Relaxed structures: P213 PtAl(100) on Fm-3m ZrN(100)

4 cells of PtAl(100) on 9 of ZrN(100), with [001] along [011]; the film is strained by −0.2% and −0.2% in the plane and +0.4% along its normal. The learned potential PET-MAD placed the film on the substrate, for up to three pairs of terminations. DFT then relaxed up to 6 Å on each side of the interface, with the rest of the substrate held and the rest of the film rigid, and the same atoms of each slab alone.

The interface (40 Al, 54 N, 40 Pt and 54 Zr atoms), relaxed in r2SCAN+rVV10:
188
Lattice="9.716 0 0 0 9.716 0 0 0 38.4" pbc="T T F"
N 0.004 0.001 6.894
N 3.243 0.001 6.894
N 6.482 0.001 6.894
N 0.004 3.24 6.894
N 3.243 3.24 6.894
N 6.482 3.24 6.894
N 0.004 6.478 6.894
N 3.243 6.478 6.894
N 6.482 6.478 6.894
Zr 1.621 1.62 7.098
Zr 4.859 1.62 7.098
Zr 8.098 1.62 7.098
Zr 1.621 4.858 7.098
Zr 4.859 4.858 7.098
Zr 8.098 4.858 7.098
Zr 1.621 8.097 7.098
Zr 4.859 8.097 7.098
Zr 8.098 8.097 7.098
N 1.621 1.619 9.25
N 4.86 1.619 9.25
N 8.099 1.619 9.25
N 1.621 4.857 9.25
N 4.86 4.857 9.25
N 8.099 4.857 9.25
N 1.621 8.096 9.25
N 4.86 8.096 9.25
N 8.099 8.096 9.25
Zr 0 3.237 9.282
Zr 3.238 3.237 9.282
Zr 6.477 3.237 9.282
Zr 0 6.476 9.282
Zr 3.238 6.476 9.282
Zr 6.477 6.476 9.282
Zr 0 9.715 9.282
Zr 3.238 9.715 9.282
Zr 6.477 9.715 9.282
N 0 0 11.559
N 3.239 0 11.559
N 6.477 0 11.559
Zr 1.619 1.619 11.559
Zr 4.858 1.619 11.559
Zr 8.097 1.619 11.559
N 0 3.239 11.559
N 3.239 3.239 11.559
N 6.477 3.239 11.559
Zr 1.619 4.858 11.559
Zr 4.858 4.858 11.559
Zr 8.097 4.858 11.559
N 0 6.477 11.559
N 3.239 6.477 11.559
N 6.477 6.477 11.559
Zr 1.619 8.097 11.559
Zr 4.858 8.097 11.559
Zr 8.097 8.097 11.559
Zr 0 0 13.849
Zr 3.239 0 13.849
Zr 6.477 0 13.849
N 1.619 1.619 13.849
N 4.858 1.619 13.849
N 8.097 1.619 13.849
Zr 0 3.239 13.849
Zr 3.239 3.239 13.849
Zr 6.477 3.239 13.849
N 1.619 4.858 13.849
N 4.858 4.858 13.849
N 8.097 4.858 13.849
Zr 0 6.477 13.849
Zr 3.239 6.477 13.849
Zr 6.477 6.477 13.849
N 1.619 8.097 13.849
N 4.858 8.097 13.849
N 8.097 8.097 13.849
Zr 1.649 1.617 16.098
Zr 4.868 1.61 16.148
Zr 8.059 1.637 16.11
Zr 1.621 4.868 16.093
Zr 4.87 4.861 16.142
Zr 8.075 4.865 16.119
Zr 1.64 8.1 16.11
Zr 8.068 8.085 16.121
N 3.241 0.002 16.234
N 6.48 0 16.21
N 9.715 0.005 16.186
N 3.251 3.241 16.21
N 9.713 3.24 16.18
N 6.467 3.25 16.245
N 3.253 6.483 16.209
N 6.464 6.477 16.246
N 9.711 6.485 16.198
Zr 4.861 8.114 16.159
N 1.604 1.617 18.322
N 4.939 1.598 18.297
N 1.644 4.87 18.309
N 8.064 4.86 18.294
N 1.604 8.105 18.326
N 4.927 8.115 18.336
N 8.064 8.13 18.324
Zr 0 0.026 18.379
N 8.073 1.637 18.368
Zr 0.032 3.258 18.402
Zr 3.195 3.23 18.476
N 4.832 4.852 18.517
Zr 0.009 6.468 18.454
Zr 3.196 6.488 18.5
Zr 3.19 0.03 18.622
Zr 6.505 3.255 18.613
Zr 6.511 6.472 18.633
Zr 6.468 9.714 18.562
Pt 8.572 2.111 20.743
Al 4.618 4.799 20.749
Pt 8.555 7.179 20.921
Pt 3.7 2.33 21.018
Al 9.434 4.727 20.998
Pt 3.696 7.205 21.051
Al 4.666 9.647 21.143
Al 9.563 9.543 21.216
Al 1.235 2.253 21.635
Pt 6.984 4.66 21.627
Al 1.262 7.107 21.703
Pt 7.047 9.537 21.747
Al 6.151 2.25 21.753
Pt 2.179 4.673 21.755
Al 6.125 7.094 21.802
Pt 2.243 9.575 21.847
Al 8.508 1.331 23.316
Pt 9.437 3.747 23.339
Pt 4.634 3.78 23.331
Al 8.496 6.154 23.309
Al 3.678 1.334 23.415
Al 3.673 6.144 23.359
Pt 4.629 8.598 23.435
Pt 9.46 8.564 23.451
Pt 1.213 1.336 24.221
Al 2.182 3.751 24.187
Al 7.029 3.768 24.208
Pt 1.244 6.179 24.22
Pt 6.114 1.333 24.25
Pt 6.112 6.168 24.257
Al 2.184 8.603 24.252
Al 7.04 8.617 24.251
Pt 3.66 2.25 25.791
Pt 8.531 2.252 25.772
Al 4.595 4.665 25.772
Al 9.461 4.672 25.769
Pt 3.662 7.088 25.792
Pt 8.523 7.076 25.785
Al 4.602 9.541 25.805
Al 9.454 9.545 25.802
Al 1.239 2.233 26.676
Al 6.097 2.233 26.676
Pt 2.173 4.659 26.68
Pt 7.031 4.659 26.68
Al 1.239 7.091 26.676
Al 6.097 7.091 26.676
Pt 2.173 9.517 26.68
Pt 7.031 9.517 26.68
Al 3.654 1.318 28.205
Al 8.512 1.318 28.205
Pt 4.593 3.75 28.195
Pt 9.451 3.75 28.195
Al 3.654 6.176 28.205
Al 8.512 6.176 28.205
Pt 4.593 8.608 28.195
Pt 9.451 8.608 28.195
Pt 1.217 1.304 29.046
Pt 6.075 1.304 29.046
Pt 1.217 6.162 29.046
Pt 6.075 6.162 29.046
Al 2.173 3.717 29.112
Al 7.031 3.717 29.112
Al 2.173 8.575 29.112
Al 7.031 8.575 29.112
Pt 3.673 2.183 30.645
Pt 8.531 2.183 30.645
Pt 3.673 7.041 30.645
Pt 8.531 7.041 30.645
Al 4.585 4.617 30.735
Al 9.443 4.617 30.735
Al 4.585 9.475 30.735
Al 9.443 9.475 30.735
Pt 2.124 4.646 31.429
Pt 6.982 4.646 31.429
Pt 2.124 9.504 31.429
Pt 6.982 9.504 31.429
Al 1.242 2.253 31.475
Al 6.1 2.253 31.475
Al 1.242 7.111 31.475
Al 6.1 7.111 31.475

The strained slab of P213 PtAl(100) alone (40 Al and 40 Pt atoms), relaxed in r2SCAN+rVV10:
80
Lattice="9.716 0 0 0 9.716 0 0 0 24" pbc="T T F"
Pt 3.68 2.276 6.81
Pt 8.538 2.275 6.81
Al 4.553 4.761 6.77
Al 9.411 4.761 6.77
Pt 3.68 7.133 6.81
Pt 8.538 7.133 6.81
Al 4.553 9.62 6.77
Al 9.411 9.619 6.77
Al 1.239 2.238 7.479
Al 6.097 2.238 7.479
Al 1.239 7.096 7.479
Al 6.097 7.096 7.479
Pt 2.122 4.668 7.592
Pt 6.98 4.668 7.592
Pt 2.122 9.525 7.592
Pt 6.98 9.525 7.592
Al 3.632 1.341 9.123
Al 8.49 1.341 9.123
Al 3.632 6.199 9.123
Al 8.49 6.199 9.123
Pt 4.596 3.791 9.165
Pt 9.454 3.791 9.165
Pt 4.596 8.649 9.165
Pt 9.454 8.649 9.165
Pt 1.21 1.366 10.015
Pt 6.068 1.366 10.015
Al 2.153 3.784 10.012
Al 7.011 3.784 10.012
Pt 1.21 6.224 10.015
Pt 6.068 6.224 10.015
Al 2.153 8.642 10.012
Al 7.011 8.642 10.012
Pt 3.645 2.264 11.554
Pt 8.503 2.264 11.554
Al 4.578 4.7 11.558
Al 9.436 4.7 11.558
Pt 3.645 7.122 11.554
Pt 8.503 7.122 11.554
Al 4.578 9.558 11.558
Al 9.436 9.558 11.558
Al 1.217 2.268 12.452
Al 6.075 2.268 12.452
Pt 2.151 4.694 12.456
Pt 7.009 4.694 12.456
Al 1.217 7.126 12.452
Al 6.075 7.126 12.452
Pt 2.151 9.552 12.456
Pt 7.009 9.552 12.456
Al 3.632 1.353 13.981
Al 8.49 1.353 13.981
Pt 4.571 3.785 13.971
Pt 9.429 3.785 13.971
Al 3.632 6.211 13.981
Al 8.49 6.211 13.981
Pt 4.571 8.643 13.971
Pt 9.429 8.643 13.971
Pt 1.194 1.339 14.823
Pt 6.052 1.339 14.823
Pt 1.194 6.197 14.823
Pt 6.052 6.197 14.823
Al 2.151 3.752 14.889
Al 7.009 3.752 14.889
Al 2.151 8.61 14.889
Al 7.009 8.61 14.889
Pt 3.651 2.219 16.421
Pt 8.509 2.219 16.421
Pt 3.651 7.076 16.421
Pt 8.509 7.076 16.421
Al 4.562 4.652 16.511
Al 9.421 4.652 16.511
Al 4.562 9.51 16.511
Al 9.421 9.51 16.511
Pt 2.102 4.681 17.205
Pt 6.96 4.681 17.205
Pt 2.102 9.539 17.205
Pt 6.96 9.539 17.205
Al 1.22 2.288 17.251
Al 6.078 2.288 17.251
Al 1.22 7.146 17.251
Al 6.078 7.146 17.251
